Relaxed structures: C2/m ZnV2O6(001) on Fd-3m Si(111)

4 cells of ZnV2O6(001) on 5 of Si(111), with [010] along [1-21]; the film is strained by +4.2% and −4.9% in the plane and +1.1% along its normal. The learned potential PET-MAD placed the film on the substrate, for up to three pairs of terminations. DFT then relaxed up to 6 Å on each side of the interface, with the rest of the substrate held and the rest of the film rigid, and the same atoms of each slab alone.

The interface (5 H, 96 O, 80 Si, 32 V and 16 Zn atoms), relaxed in r2SCAN+rVV10:
229
Lattice="0 6.6516 0 -9.6007 -3.3258 0 0 0 64" pbc="T T F"
H -9.589 -3.32 6.897
H -7.669 0.006 6.897
H -3.829 0.006 6.897
H -5.749 3.332 6.897
H -1.909 3.332 6.897
Si -9.592 -3.322 8.391
Si -7.672 0.004 8.391
Si -3.832 0.004 8.391
Si -5.752 3.33 8.391
Si -1.911 3.33 8.391
Si -7.673 -2.215 9.147
Si -9.593 1.111 9.147
Si -5.753 1.111 9.147
Si -1.913 1.111 9.147
Si -3.833 4.437 9.147
Si -7.671 -2.214 11.496
Si -9.591 1.112 11.496
Si -5.751 1.112 11.496
Si -1.911 1.112 11.496
Si -3.831 4.438 11.496
Si -9.591 -1.106 12.275
Si -5.751 -1.106 12.275
Si -7.671 2.22 12.275
Si -3.831 2.22 12.275
Si -1.911 5.546 12.275
Si -5.76 -1.109 14.622
Si -7.681 2.217 14.622
Si -3.84 2.217 14.622
Si 0 2.217 14.622
Si -1.92 5.543 14.622
Si -7.681 0 15.406
Si -3.84 0 15.406
Si 0 0 15.406
Si -5.76 3.326 15.406
Si -1.92 3.326 15.406
Si -7.681 0 17.758
Si -3.84 0 17.758
Si 0 0 17.758
Si -5.76 3.326 17.758
Si -1.92 3.326 17.758
Si -7.681 -2.217 18.542
Si -5.76 1.109 18.542
Si -1.92 1.109 18.542
Si -3.84 4.434 18.542
Si 0 4.434 18.542
Si -7.681 -2.217 20.893
Si -5.76 1.109 20.893
Si -1.92 1.109 20.893
Si -3.84 4.434 20.893
Si 0 4.434 20.893
Si -5.76 -1.109 21.677
Si -7.681 2.217 21.677
Si -3.84 2.217 21.677
Si 0 2.217 21.677
Si -1.92 5.543 21.677
Si -5.76 -1.109 24.029
Si -7.681 2.217 24.029
Si -3.84 2.217 24.029
Si 0 2.217 24.029
Si -1.92 5.543 24.029
Si -7.681 0 24.813
Si -3.84 0 24.813
Si 0 0 24.813
Si -5.76 3.326 24.813
Si -1.92 3.326 24.813
Si -3.849 -0.012 27.143
Si -7.7 -0.017 27.168
Si -9.599 3.311 27.182
Si -1.923 3.319 27.171
Si -5.781 3.367 27.183
Si -5.771 1.126 27.843
Si -1.934 1.088 27.916
Si -7.728 -2.206 28.049
Si -3.824 4.437 27.974
Si 0 4.417 27.985
Si -5.729 1.174 30.147
Si -2.092 1.131 30.257
Si -3.829 4.357 30.342
Si -9.561 1.123 30.37
Si -7.776 -2.212 30.47
Si -5.751 -1.046 30.898
Si -7.582 2.176 31.142
Si -1.897 5.572 31.065
Si -0.244 2.233 31.159
Si -3.943 2.187 31.253
O -5.544 -0.772 32.508
O -0.928 2.3 32.794
O -1.551 5.617 32.804
V -6.851 2.282 33.595
V -1.587 0.683 33.725
V -1.575 3.9 33.729
O -6.131 3.778 33.789
V -6.266 -0.931 34.084
O -3.159 0.809 34.145
O -3.156 3.734 34.131
O -7.92 -0.922 34.232
O -8.396 2.323 34.153
O -5.958 1.015 34.377
O -0.644 0.684 35.095
O -0.66 3.947 35.114
O -5.253 -1.14 35.44
Zn -4.279 0.621 35.812
Zn -9.032 -1.034 35.866
Zn -4.074 4.028 35.934
Zn -9.088 2.298 35.959
O -3.189 2.297 36.544
O -7.883 -2.708 36.574
O -2.927 -1.001 36.553
O -7.922 0.649 36.603
O -5.382 0.711 37.475
O -0.622 2.29 37.459
O -5.359 3.859 37.512
O -0.501 5.63 37.613
V -2.208 2.295 37.942
V -6.964 0.643 37.981
V -6.949 3.946 37.977
V -2.118 5.633 38.017
O -7.151 -1.032 38.623
O -2.392 0.65 38.645
O -2.397 3.949 38.622
O -7.202 2.297 38.667
O -8.782 -2.7 39.291
O -3.982 -1.037 39.291
O -8.782 0.626 39.291
O -3.982 2.289 39.291
V -9.011 -1.035 39.944
V -4.211 0.628 39.944
V -9.011 2.291 39.944
V -4.211 3.954 39.944
O -5.824 0.672 40.367
O -1.024 2.335 40.367
O -5.824 3.998 40.367
O -1.024 5.661 40.367
O -8.135 -1.081 41.374
O -3.335 0.582 41.374
O -8.135 2.245 41.374
O -3.335 3.908 41.374
Zn -6.906 0.629 42.03
Zn -2.106 2.292 42.03
Zn -6.906 3.954 42.03
Zn -2.106 5.617 42.03
O -5.668 -0.977 42.684
O -0.868 0.686 42.684
O -5.668 2.349 42.684
O -0.868 4.012 42.684
O -7.978 -2.732 43.697
O -3.178 -1.069 43.697
O -7.978 0.594 43.697
O -3.178 2.257 43.697
V -9.593 -2.687 44.114
V -4.793 -1.024 44.114
V -9.593 0.639 44.114
V -4.793 2.302 44.114
O -5.019 0.639 44.769
O -0.219 2.302 44.769
O -5.019 3.965 44.769
O -0.219 5.628 44.769
O -6.617 -1.037 45.351
O -1.817 0.626 45.351
O -6.617 2.289 45.351
O -1.817 3.952 45.351
V -6.846 0.628 46.005
V -2.046 2.291 46.005
V -6.846 3.954 46.005
V -2.046 5.616 46.005
O -8.459 -2.654 46.428
O -3.659 -0.991 46.428
O -8.459 0.672 46.428
O -3.659 2.335 46.428
O -5.97 0.582 47.435
O -1.17 2.245 47.435
O -5.97 3.908 47.435
O -1.17 5.571 47.435
Zn -9.541 -2.697 48.091
Zn -4.741 -1.034 48.091
Zn -9.541 0.629 48.091
Zn -4.741 2.292 48.091
O -8.303 -0.977 48.744
O -3.503 0.686 48.744
O -8.303 2.349 48.744
O -3.503 4.012 48.744
O -5.813 -1.069 49.758
O -1.013 0.594 49.758
O -5.813 2.257 49.758
O -1.013 3.92 49.758
V -7.428 -1.024 50.175
V -2.628 0.639 50.175
V -7.428 2.302 50.175
V -2.628 3.965 50.175
O -7.655 0.639 50.83
O -2.854 2.302 50.83
O -7.655 3.965 50.83
O -2.854 5.628 50.83
O -9.252 -1.037 51.411
O -4.452 0.626 51.411
O -9.252 2.289 51.411
O -4.452 3.952 51.411
V -9.469 -2.7 52.092
V -4.669 -1.037 52.092
V -9.469 0.626 52.092
V -4.669 2.288 52.092
O -6.263 -1.033 52.569
O -1.463 0.63 52.569
O -6.263 2.292 52.569
O -1.463 3.955 52.569
O -8.557 -2.701 53.486
O -3.757 -1.038 53.486
O -8.557 0.625 53.486
O -3.757 2.288 53.486
Zn -7.371 -1.036 54.221
Zn -2.571 0.627 54.221
Zn -7.371 2.29 54.221
Zn -2.571 3.953 54.221
O -6.287 0.627 55.013
O -1.487 2.29 55.013
O -6.287 3.953 55.013
O -1.487 5.616 55.013
O -8.542 -1.036 55.823
O -3.741 0.627 55.823
O -8.542 2.29 55.823
O -3.741 3.953 55.823
V -5.284 0.626 56.358
V -0.483 2.289 56.358
V -5.284 3.951 56.358
V -0.483 5.614 56.358
O -5.522 -1.038 57.086
O -0.722 0.625 57.086
O -5.522 2.287 57.086
O -0.722 3.95 57.086

The strained slab of C2/m ZnV2O6(001) alone (96 O, 32 V and 16 Zn atoms), relaxed in r2SCAN+rVV10:
144
Lattice="0 6.6516 0 -9.6007 -3.3258 0 0 0 38.4" pbc="T T F"
O -6.128 0.634 7.159
O -1.327 2.297 7.159
O -6.128 3.96 7.159
O -1.327 5.623 7.159
V -6.38 -1.029 7.88
V -1.579 0.634 7.88
V -6.38 2.297 7.88
V -1.579 3.96 7.88
O -7.93 -1.028 8.399
O -3.129 0.635 8.399
O -7.93 2.297 8.399
O -3.129 3.96 8.399
O -5.396 -1.029 9.239
O -0.595 0.634 9.239
O -5.396 2.297 9.239
O -0.595 3.96 9.239
Zn -9.084 -1.028 10.017
Zn -4.284 0.635 10.017
Zn -9.084 2.298 10.018
Zn -4.284 3.961 10.017
O -7.907 -2.69 10.743
O -3.107 -1.027 10.743
O -7.907 0.636 10.743
O -3.107 2.299 10.743
O -5.39 0.634 11.667
O -0.589 2.297 11.667
O -5.39 3.96 11.667
O -0.589 5.623 11.667
V -6.984 0.637 12.136
V -2.184 2.3 12.136
V -6.984 3.962 12.136
V -2.184 5.625 12.136
O -7.207 -1.026 12.805
O -2.406 0.637 12.805
O -7.207 2.299 12.805
O -2.406 3.962 12.805
O -8.799 -2.697 13.453
O -3.998 -1.034 13.453
O -8.799 0.629 13.453
O -3.998 2.292 13.453
V -9.028 -1.032 14.106
V -4.228 0.631 14.106
V -9.028 2.294 14.106
V -4.228 3.957 14.106
O -5.84 0.675 14.529
O -1.04 2.338 14.529
O -5.84 4.001 14.529
O -1.04 5.664 14.529
O -8.152 -1.077 15.536
O -3.351 0.585 15.536
O -8.152 2.248 15.536
O -3.351 3.911 15.536
Zn -6.923 0.632 16.192
Zn -2.122 2.295 16.192
Zn -6.923 3.958 16.192
Zn -2.122 5.621 16.192
O -5.684 -0.974 16.846
O -0.884 0.689 16.846
O -5.684 2.352 16.846
O -0.884 4.015 16.846
O -7.995 -2.729 17.86
O -3.194 -1.066 17.86
O -7.995 0.597 17.86
O -3.194 2.26 17.86
V -4.809 -1.02 18.276
V -0.009 0.642 18.276
V -4.809 2.305 18.276
V -0.009 3.968 18.276
O -5.036 0.643 18.931
O -0.235 2.305 18.931
O -5.036 3.968 18.931
O -0.235 5.631 18.931
O -6.634 -1.034 19.513
O -1.833 0.629 19.513
O -6.634 2.292 19.513
O -1.833 3.955 19.513
V -6.863 0.631 20.166
V -2.062 2.294 20.166
V -6.863 3.957 20.166
V -2.062 5.62 20.166
O -8.476 -2.65 20.59
O -3.675 -0.987 20.59
O -8.476 0.675 20.59
O -3.675 2.338 20.59
O -5.987 0.585 21.597
O -1.186 2.248 21.597
O -5.987 3.911 21.597
O -1.186 5.574 21.597
Zn -9.558 -2.694 22.253
Zn -4.758 -1.031 22.253
Zn -9.558 0.632 22.253
Zn -4.758 2.295 22.253
O -8.32 -0.974 22.906
O -3.519 0.689 22.906
O -8.32 2.352 22.906
O -3.519 4.015 22.906
O -5.83 -1.066 23.92
O -1.029 0.597 23.92
O -5.83 2.26 23.92
O -1.029 3.923 23.92
V -7.445 -1.02 24.336
V -2.644 0.642 24.336
V -7.445 2.305 24.336
V -2.644 3.968 24.336
O -7.671 0.643 24.992
O -2.871 2.305 24.992
O -7.671 3.968 24.992
O -2.871 5.631 24.992
O -9.269 -1.034 25.573
O -4.468 0.629 25.573
O -9.269 2.292 25.573
O -4.468 3.955 25.573
V -9.486 -2.697 26.254
V -4.685 -1.034 26.254
V -9.486 0.629 26.254
V -4.685 2.292 26.254
O -6.28 -1.03 26.731
O -1.479 0.633 26.731
O -6.28 2.296 26.731
O -1.479 3.959 26.731
O -8.574 -2.698 27.648
O -3.773 -1.035 27.648
O -8.574 0.628 27.648
O -3.773 2.291 27.648
Zn -7.388 -1.032 28.383
Zn -2.587 0.631 28.383
Zn -7.388 2.293 28.383
Zn -2.587 3.956 28.383
O -6.304 0.631 29.175
O -1.503 2.293 29.175
O -6.304 3.956 29.175
O -1.503 5.619 29.175
O -8.558 -1.032 29.985
O -3.758 0.631 29.985
O -8.558 2.294 29.985
O -3.758 3.957 29.985
V -5.3 0.629 30.52
V -0.5 2.292 30.52
V -5.3 3.955 30.52
V -0.5 5.618 30.52
O -5.539 -1.035 31.248
O -0.739 0.628 31.248
O -5.539 2.291 31.248
O -0.739 3.954 31.248
